Relaxed crystal structures

TbRhIn5 (P4/mmm), relaxed in r2SCAN:
{"group": "P4/mmm", "cell": {"a": 4.624, "c": 7.465}, "sites": [["Tb", "1a", 0, 0, 0], ["Rh", "1b", 0, 0, 0.5], ["In", "1c", 0.5, 0.5, 0], ["In", "4i", 0, 0.5, 0.3021]]}

NaRhIn2 (Cmcm), relaxed in r2SCAN:
{"group": "Cmcm", "cell": {"a": 4.208, "b": 10.743, "c": 7.608}, "sites": [["Na", "4c", 0, 0.4387, 0.25], ["Rh", "4c", 0, 0.7195, 0.25], ["In", "8f", 0, 0.1426, 0.0486]]}

CaRhIn2 (Cmcm), relaxed in r2SCAN:
{"group": "Cmcm", "cell": {"a": 4.257, "b": 10.407, "c": 8.016}, "sites": [["Ca", "4c", 0, 0.4354, 0.25], ["Rh", "4c", 0, 0.7173, 0.25], ["In", "8f", 0, 0.1477, 0.0515]]}

Li2RhIn2 (R-3m), relaxed in r2SCAN:
{"group": "R-3m", "cell": {"a": 4.513, "c": 14.451}, "sites": [["Rh", "3a", 0, 0, 0], ["Li", "6c", 0, 0, 0.1913], ["In", "6c", 0, 0, 0.3933]]}

Li3RhIn2 (P-3m1), relaxed in r2SCAN:
{"group": "P-3m1", "cell": {"a": 4.499, "c": 5.688}, "sites": [["Rh", "1a", 0, 0, 0], ["Li", "1b", 0, 0, 0.5], ["In", "2d", "1/3", "2/3", 0.1716], ["Li", "2d", "1/3", "2/3", 0.6857]]}

Li3RhIn2 (Cmmm), relaxed in r2SCAN:
{"group": "Cmmm", "cell": {"a": 12.223, "b": 3.94, "c": 4.268}, "sites": [["Rh", "2a", 0, 0, 0], ["In", "4g", 0.3479, 0, 0], ["Li", "2c", 0.5, 0, 0.5], ["Li", "4h", 0.1553, 0, 0.5]]}

Li3RhIn2 (P-62m), relaxed in r2SCAN:
{"group": "P-62m", "cell": {"a": 5.011, "c": 4.664}, "sites": [["Rh", "1a", 0, 0, 0], ["In", "2c", "1/3", "2/3", 0], ["Li", "3g", 0.3081, 0, 0.5]]}

Rh3In2Pb (P6/mmm), relaxed in r2SCAN:
{"group": "P6/mmm", "cell": {"a": 5.65, "c": 4.35}, "sites": [["Pb", "1a", 0, 0, 0], ["In", "2d", "1/3", "2/3", 0.5], ["Rh", "3f", 0.5, 0, 0]]}

MgRhIn (Pmmm), relaxed in PBE:
{"group": "Pmmm", "cell": {"a": 3.016, "b": 4.552, "c": 4.547}, "sites": [["Rh", "1a", 0, 0, 0], ["In", "1f", 0.5, 0.5, 0], ["Mg", "1d", 0.5, 0, 0.5]]}

MgRhIn (Pmmm), relaxed in r2SCAN:
{"group": "Pmmm", "cell": {"a": 2.992, "b": 4.507, "c": 4.499}, "sites": [["Rh", "1a", 0, 0, 0], ["In", "1f", 0.5, 0.5, 0], ["Mg", "1d", 0.5, 0, 0.5]]}

LiRhIn (Pmmm), relaxed in r2SCAN:
{"group": "Pmmm", "cell": {"a": 3.008, "b": 4.372, "c": 4.366}, "sites": [["Rh", "1a", 0, 0, 0], ["In", "1f", 0.5, 0.5, 0], ["Li", "1d", 0.5, 0, 0.5]]}
